Relaxed structures: Fm-3m KF(100) on Cmc21 K2S3(010)

4 cells of KF(100) on 1 of K2S3(010), with [01-1] along [100]; the film is strained by −1.6% and −2.5% in the plane and +0.9% along its normal. The learned potential PET-MAD placed the film on the substrate, for up to three pairs of terminations. DFT then relaxed up to 6 Å on each side of the interface, with the rest of the substrate held and the rest of the film rigid, and the same atoms of each slab alone.

The interface (28 F, 44 K and 24 S atoms), relaxed in r2SCAN+rVV10:
96
Lattice="7.2722 0 0 0 7.3464 0 0 0 50.4" pbc="T T F"
K 7.259 7.215 6.987
K 3.628 2.218 7.14
S 1.964 4.879 7.587
S 5.305 4.864 7.595
S 3.638 6.049 8.023
S 7.269 2.369 8.94
S 1.675 1.192 9.386
S 5.589 1.197 9.382
K 0.001 5.654 9.983
K 3.631 3.748 10.256
K 3.636 0.01 11.724
K 0 2.042 12.024
S 1.663 4.859 12.572
S 5.609 4.859 12.572
S 0 6.037 13.023
S 3.636 2.363 13.893
S 1.973 1.186 14.344
S 5.3 1.186 14.344
K 3.636 5.715 14.893
K 0 3.683 15.192
K 0 0.01 16.66
K 3.636 2.042 16.959
S 1.973 4.859 17.508
S 5.3 4.859 17.508
S 3.636 6.037 17.959
S 0 2.363 18.829
S 1.663 1.186 19.28
S 5.609 1.186 19.28
K 0 5.715 19.828
K 3.634 3.714 20.106
K 3.633 0.119 21.697
K 7.268 1.974 21.914
S 1.668 4.873 22.416
S 5.594 4.874 22.417
S 7.267 6.062 22.863
S 3.628 2.332 24.018
S 1.938 1.147 24.353
S 5.318 1.146 24.355
K 3.627 5.697 24.732
K 7.264 3.656 24.833
F 7.24 4.796 27.144
F 3.604 4.984 27.207
K 1.907 2.957 27.408
K 5.302 2.954 27.388
K 1.7 6.836 27.371
K 5.51 6.835 27.383
F 7.242 1.347 27.614
F 3.605 1.118 27.686
K 3.598 4.94 30.019
K 7.234 4.869 30.009
K 7.233 1.257 30.144
F 1.813 3.089 30.058
F 5.383 3.089 30.051
F 1.742 6.716 30.051
F 5.454 6.716 30.055
K 3.598 1.199 30.177
F 3.598 1.231 32.744
F 7.234 1.231 32.744
K 1.779 3.067 32.744
K 5.415 3.067 32.744
F 3.598 4.904 32.744
F 7.234 4.904 32.744
K 1.779 6.74 32.744
K 5.415 6.74 32.744
K 3.598 1.231 35.407
K 7.234 1.231 35.407
F 1.779 3.067 35.407
F 5.415 3.067 35.407
K 3.598 4.904 35.407
K 7.234 4.904 35.407
F 1.779 6.74 35.407
F 5.415 6.74 35.407
F 3.598 1.231 38.071
F 7.234 1.231 38.071
K 1.779 3.067 38.071
K 5.415 3.067 38.071
F 3.598 4.904 38.071
F 7.234 4.904 38.071
K 1.779 6.74 38.071
K 5.415 6.74 38.071
K 3.606 1.238 40.735
K 7.242 1.238 40.735
F 1.785 3.074 40.745
F 5.421 3.074 40.745
K 3.606 4.911 40.735
K 7.242 4.911 40.735
F 1.785 6.747 40.745
F 5.421 6.747 40.745
F 3.598 1.23 43.38
F 7.234 1.23 43.38
K 1.78 3.067 43.403
K 5.416 3.067 43.403
F 3.598 4.903 43.38
F 7.234 4.903 43.38
K 1.78 6.74 43.403
K 5.416 6.74 43.403

The strained slab of Fm-3m KF(100) alone (28 F and 28 K atoms), relaxed in r2SCAN+rVV10:
56
Lattice="7.2722 0 0 0 7.3464 0 0 0 30.24" pbc="T T F"
F 3.592 1.238 7.141
F 7.228 1.238 7.141
K 1.774 3.074 7.125
K 5.41 3.074 7.125
F 3.592 4.911 7.141
F 7.228 4.911 7.141
K 1.774 6.747 7.125
K 5.41 6.747 7.125
K 3.592 1.238 9.793
K 7.228 1.238 9.793
F 1.774 3.075 9.788
F 5.41 3.075 9.788
K 3.592 4.911 9.793
K 7.228 4.911 9.793
F 1.774 6.748 9.788
F 5.41 6.748 9.788
F 3.593 1.238 12.456
F 7.229 1.238 12.456
K 1.774 3.074 12.456
K 5.41 3.074 12.456
F 3.593 4.911 12.456
F 7.229 4.911 12.456
K 1.774 6.747 12.456
K 5.41 6.747 12.456
K 3.593 1.238 15.119
K 7.229 1.238 15.119
F 1.774 3.074 15.119
F 5.41 3.074 15.119
K 3.593 4.911 15.119
K 7.229 4.911 15.119
F 1.774 6.747 15.119
F 5.41 6.747 15.119
F 3.593 1.238 17.782
F 7.229 1.238 17.782
K 1.774 3.074 17.782
K 5.41 3.074 17.782
F 3.593 4.911 17.782
F 7.229 4.911 17.782
K 1.774 6.747 17.782
K 5.41 6.747 17.782
K 3.601 1.245 20.447
K 7.237 1.245 20.447
K 3.601 4.918 20.447
K 7.237 4.918 20.447
F 1.78 3.08 20.457
F 5.416 3.08 20.457
F 1.78 6.754 20.457
F 5.416 6.754 20.457
F 3.593 1.237 23.092
F 7.229 1.237 23.092
K 1.775 3.074 23.115
K 5.411 3.074 23.115
F 3.593 4.91 23.092
F 7.229 4.91 23.092
K 1.775 6.747 23.115
K 5.411 6.747 23.115

The interface (28 F, 44 K and 24 S atoms), relaxed in r2SCAN+rVV10:
96
Lattice="7.2722 0 0 0 7.3464 0 0 0 50.4" pbc="T T F"
S 0.013 2.17 6.58
S 1.71 1.093 7.11
S 5.565 1.124 7.091
K 7.266 5.798 7.39
K 3.621 3.394 8.008
K 3.641 7.344 9.429
K 0.001 2.008 9.632
S 5.591 4.847 10.07
S 1.674 4.85 10.072
S 7.267 6.008 10.535
S 3.635 2.368 11.485
S 1.973 1.186 11.936
S 5.3 1.186 11.936
K 3.636 5.715 12.484
K 0 3.683 12.784
K 0 0.01 14.251
K 3.636 2.042 14.551
S 1.973 4.859 15.1
S 5.3 4.859 15.1
S 3.636 6.037 15.55
S 0 2.363 16.421
S 1.663 1.186 16.872
S 5.609 1.186 16.872
K 0 5.715 17.42
K 3.636 3.683 17.72
K 3.636 0.01 19.187
K 0 2.042 19.487
S 1.663 4.859 20.035
S 5.609 4.859 20.035
S 0 6.055 20.471
S 3.637 2.319 21.537
S 1.944 1.169 21.993
S 5.33 1.17 21.995
K 3.638 5.681 22.264
K 0.003 3.749 22.567
K 0 0.076 24.521
K 3.637 2.032 24.725
S 1.923 4.86 24.889
S 5.354 4.855 24.886
S 3.64 5.995 25.165
F 0 1.099 27.001
F 3.636 1.323 27.457
K 1.752 3.123 27.723
K 5.521 3.122 27.723
K 1.867 6.64 27.752
K 5.407 6.64 27.751
F 3.637 4.788 28.129
F 0 4.937 28.095
K 3.636 1.245 30.383
K 0 1.197 30.503
F 1.785 3.008 30.484
F 5.487 3.008 30.484
F 1.83 6.772 30.482
F 5.442 6.772 30.481
K 0 4.902 30.56
K 3.636 4.872 30.571
F 0.001 1.217 33.163
F 3.637 1.217 33.163
K 1.819 3.053 33.163
K 5.455 3.053 33.163
F 0.001 4.89 33.163
F 3.637 4.89 33.163
K 1.819 6.727 33.163
K 5.455 6.727 33.163
K 0.001 1.217 35.827
K 3.637 1.217 35.827
F 1.819 3.053 35.827
F 5.455 3.053 35.827
K 0.001 4.89 35.827
K 3.637 4.89 35.827
F 1.819 6.727 35.827
F 5.455 6.727 35.827
F 0.001 1.217 38.49
F 3.637 1.217 38.49
K 1.819 3.053 38.49
K 5.455 3.053 38.49
F 0.001 4.89 38.49
F 3.637 4.89 38.49
K 1.819 6.727 38.49
K 5.455 6.727 38.49
K 0.009 1.224 41.155
K 3.646 1.224 41.155
F 1.825 3.06 41.164
F 5.461 3.06 41.164
K 0.009 4.897 41.155
K 3.646 4.897 41.155
F 1.825 6.733 41.164
F 5.461 6.733 41.164
F 0.001 1.216 43.799
F 3.637 1.216 43.799
K 1.819 3.053 43.823
K 5.455 3.053 43.823
F 0.001 4.889 43.799
F 3.637 4.889 43.799
K 1.819 6.726 43.823
K 5.455 6.726 43.823
